Relaxed structures: Fm-3m Ca(111) on P-3m1 PtSe2(0001)

12 cells of Ca(111) on 13 of PtSe2(0001), with [11-2] along [7-5-20]; the film is strained by −1.2% and −1.2% in the plane and +0.3% along its normal. The learned potential PET-MAD placed the film on the substrate, for up to three pairs of terminations. DFT then relaxed up to 6 Å on each side of the interface, with the rest of the substrate held and the rest of the film rigid, and the same atoms of each slab alone.

The interface (Ca48Pt39Se78), relaxed in r2SCAN+rVV10:
165
Lattice="-3.7303 12.9221 0 -9.3257 -9.6915 0 0 0 38.4" pbc="T T F"
Se -9.32 -5.385 6.79
Se -5.59 -5.385 6.79
Se -11.185 -2.155 6.79
Se -7.455 -2.155 6.79
Se -3.725 -2.155 6.79
Se -9.32 1.076 6.79
Se -5.59 1.076 6.79
Se -1.86 1.076 6.79
Se -11.185 4.306 6.79
Se -7.455 4.306 6.79
Se -3.725 4.306 6.79
Se -5.59 7.537 6.79
Se -3.725 10.767 6.79
Pt -7.455 -6.462 8.095
Pt -9.32 -3.232 8.095
Pt -5.59 -3.232 8.095
Pt -11.186 -0.001 8.095
Pt -7.455 -0.001 8.095
Pt -3.725 -0.001 8.095
Pt -13.051 3.229 8.095
Pt -9.32 3.23 8.095
Pt -5.59 3.229 8.095
Pt -1.86 3.229 8.095
Pt -7.455 6.46 8.095
Pt -3.725 6.46 8.095
Pt -5.59 9.69 8.095
Se -9.323 -7.539 9.381
Se -7.458 -4.309 9.381
Se -9.323 -1.078 9.381
Se -5.593 -1.078 9.381
Se -1.862 -1.078 9.381
Se -11.188 2.152 9.381
Se -7.458 2.152 9.381
Se -3.728 2.153 9.381
Se -9.323 5.383 9.381
Se -5.593 5.383 9.381
Se -1.862 5.383 9.381
Se -7.458 8.614 9.381
Se -3.728 8.614 9.381
Se -9.326 -5.384 12.081
Se -5.595 -5.384 12.081
Se -11.191 -2.154 12.081
Se -7.461 -2.154 12.081
Se -3.73 -2.154 12.081
Se -9.326 1.077 12.081
Se -5.595 1.077 12.081
Se -1.865 1.077 12.081
Se -11.191 4.307 12.081
Se -7.461 4.307 12.081
Se -3.73 4.307 12.081
Se -5.595 7.538 12.081
Se -3.73 10.768 12.081
Pt -7.461 -6.461 13.384
Pt -9.326 -3.23 13.384
Pt -5.595 -3.23 13.384
Pt -11.191 0 13.384
Pt -7.461 0 13.384
Pt -3.73 0 13.384
Pt 0 0 13.384
Pt -9.326 3.231 13.384
Pt -5.595 3.23 13.384
Pt -1.865 3.23 13.384
Pt -7.461 6.461 13.384
Pt -3.73 6.461 13.384
Pt -5.595 9.692 13.384
Se -9.326 -7.538 14.687
Se -7.461 -4.307 14.687
Se -9.326 -1.077 14.687
Se -5.595 -1.077 14.687
Se -1.865 -1.077 14.687
Se -11.191 2.154 14.687
Se -7.461 2.154 14.687
Se -3.73 2.154 14.687
Se -9.326 5.384 14.687
Se -5.595 5.384 14.687
Se -1.865 5.384 14.687
Se -7.461 8.615 14.687
Se -3.73 8.615 14.687
Se -9.319 -5.386 17.176
Se -5.582 -5.423 17.244
Se -11.185 -2.125 17.231
Se -3.76 -2.149 17.244
Se -5.62 1.063 17.238
Se -1.858 1.065 17.179
Se -11.16 4.287 17.231
Se -3.726 4.306 17.17
Se -5.571 7.556 17.239
Se -3.723 10.776 17.248
Se -7.472 -2.16 17.25
Se -9.316 1.067 17.276
Se -7.455 4.282 17.252
Pt -1.864 3.226 18.429
Pt -9.323 -9.682 18.488
Pt -7.459 -6.496 18.481
Pt -9.338 -3.242 18.486
Pt -5.605 -3.249 18.51
Pt -11.193 0.005 18.536
Pt -7.468 -0.017 18.541
Pt -3.75 0.009 18.485
Pt -9.308 3.219 18.539
Pt -5.581 3.213 18.488
Pt -7.445 6.448 18.509
Pt -3.706 6.468 18.477
Pt -5.599 9.702 18.509
Se -9.378 -7.521 19.888
Se -3.689 2.184 19.887
Se -1.86 5.33 19.884
Se -7.457 -4.36 19.965
Se -9.339 -1.101 20.042
Se -5.629 -1.095 20.035
Se -1.909 -1.064 19.974
Se -11.203 2.167 20.021
Se -9.304 5.358 20.044
Se -5.562 5.402 19.956
Se -7.461 8.609 20.01
Se -3.731 8.643 20.036
Se -7.445 2.146 20.054
Ca -7.536 -6.554 21.846
Ca -9.329 -3.359 21.841
Ca -3.774 0.102 21.842
Ca -0.102 0.051 21.84
Ca -5.498 3.284 21.843
Ca -3.622 6.435 21.839
Ca -5.617 -3.279 21.914
Ca -11.184 0.001 21.937
Ca -7.475 -0.005 21.945
Ca -9.338 3.209 21.942
Ca -7.417 6.454 21.913
Ca -5.623 9.719 21.917
Ca -1.865 3.217 24.359
Ca -7.464 -5.309 25.266
Ca -10.345 -2.662 25.263
Ca -6.528 -1.64 25.265
Ca -2.716 -0.594 25.265
Ca -9.325 1.064 25.279
Ca -5.591 2.041 25.268
Ca -12.039 3.806 25.265
Ca -8.385 4.835 25.268
Ca -4.742 5.859 25.264
Ca -7.463 8.598 25.253
Ca -3.738 9.679 25.264
Ca -9.033 -7.011 28.451
Ca -8.101 -3.242 28.451
Ca -4.371 -2.165 28.451
Ca -10.899 -0.55 28.451
Ca -7.168 0.527 28.451
Ca -3.438 1.604 28.451
Ca -9.966 3.219 28.451
Ca -6.236 4.296 28.451
Ca -2.505 5.372 28.451
Ca -9.033 6.988 28.451
Ca -5.303 8.065 28.451
Ca -4.371 11.834 28.451
Ca -9.658 -4.85 31.607
Ca -5.928 -3.773 31.607
Ca -8.725 -1.081 31.607
Ca -4.995 -0.004 31.607
Ca -1.265 1.072 31.607
Ca -11.523 1.611 31.607
Ca -7.793 2.688 31.607
Ca -4.062 3.765 31.607
Ca -10.59 5.38 31.607
Ca -6.86 6.457 31.607
Ca -3.13 7.534 31.607
Ca -5.928 10.226 31.607

The strained slab of Fm-3m Ca(111) alone (Ca48), relaxed in r2SCAN+rVV10:
48
Lattice="-3.7303 12.9221 0 -9.3257 -9.6915 0 0 0 23.04" pbc="T T F"
Ca -9.641 -4.871 6.779
Ca -5.91 -3.797 6.78
Ca -8.707 -1.101 6.778
Ca -4.977 -0.028 6.786
Ca -1.246 1.052 6.785
Ca -11.505 1.59 6.782
Ca -7.774 2.669 6.775
Ca -4.045 3.745 6.779
Ca -10.574 5.358 6.776
Ca -6.844 6.437 6.77
Ca -3.113 7.514 6.781
Ca -5.91 10.204 6.781
Ca -7.472 -5.408 9.915
Ca -10.267 -2.713 9.912
Ca -6.536 -1.64 9.915
Ca -2.805 -0.559 9.918
Ca -9.331 1.055 9.912
Ca -5.604 2.131 9.915
Ca -1.875 3.21 9.913
Ca -12.131 3.747 9.916
Ca -8.4 4.826 9.911
Ca -4.673 5.902 9.913
Ca -7.469 8.594 9.912
Ca -3.738 9.671 9.917
Ca -9.027 -7.023 13.114
Ca -8.094 -3.254 13.114
Ca -4.364 -2.177 13.114
Ca -10.892 -0.562 13.114
Ca -7.162 0.515 13.114
Ca -3.431 1.592 13.114
Ca -9.959 3.207 13.114
Ca -6.229 4.284 13.114
Ca -2.499 5.361 13.114
Ca -9.027 6.976 13.114
Ca -5.297 8.053 13.114
Ca -4.364 11.822 13.114
Ca -9.651 -4.862 16.27
Ca -5.921 -3.785 16.27
Ca -8.719 -1.093 16.27
Ca -4.988 -0.016 16.27
Ca -1.258 1.061 16.27
Ca -11.516 1.599 16.27
Ca -7.786 2.676 16.27
Ca -4.056 3.753 16.27
Ca -10.584 5.368 16.27
Ca -6.854 6.445 16.27
Ca -3.123 7.522 16.27
Ca -5.921 10.214 16.27
